Relaxed structures from a DFT study of the aqueous cleavage of the Si-F bond of Si(SiH3)3-F (a cluster model of silicon after a halogen's etch) by acid hydrolysis with H3O⁺; no further explicit waters

They can include metastable forms and fragments. Learned potentials proposed many of the starting structures.

The reactants' complex (1 F, 12 H, 1 O and 4 Si atoms, charge +1, singlet), relaxed in B3LYP-D4 in a continuum of water:
18
pbc="F F F"
Si -0.893 2.202 0.995
Si 0.029 0.087 0.53
Si -1.48 -1.312 -0.614
Si 0.965 -0.938 2.43
F 1.314 0.358 -0.531
O 1.525 0.134 -3.113
H -1.38 2.835 -0.257
H -2.033 2.002 1.927
H 0.122 3.078 1.632
H -2.647 -1.543 0.275
H -0.836 -2.61 -0.94
H -1.93 -0.655 -1.868
H -0.138 -1.201 3.389
H 1.615 -2.219 2.052
H 1.967 -0.038 3.057
H 0.672 0.411 -3.508
H 1.672 -0.808 -3.342
H 1.457 0.216 -2.115

The products' complex (1 F, 12 H, 1 O and 4 Si atoms, charge +1, singlet), relaxed in B3LYP-D4 in a continuum of water:
18
pbc="F F F"
Si 1.455 1.248 1.156
Si -0.091 0.242 -0.303
Si 0.148 0.897 -2.548
Si -2.306 0.251 0.492
F 0.795 -2.897 1.943
O 0.438 -1.497 -0.287
H 2.81 1.211 0.554
H 1.015 2.65 1.358
H 1.449 0.514 2.447
H -0.264 2.321 -2.603
H -0.734 0.073 -3.411
H 1.564 0.75 -2.965
H -3.174 -0.515 -0.436
H -2.747 1.667 0.553
H -2.344 -0.355 1.846
H 0.184 -2.129 -0.99
H 1.226 -2.426 2.635
H 0.576 -2.003 0.56
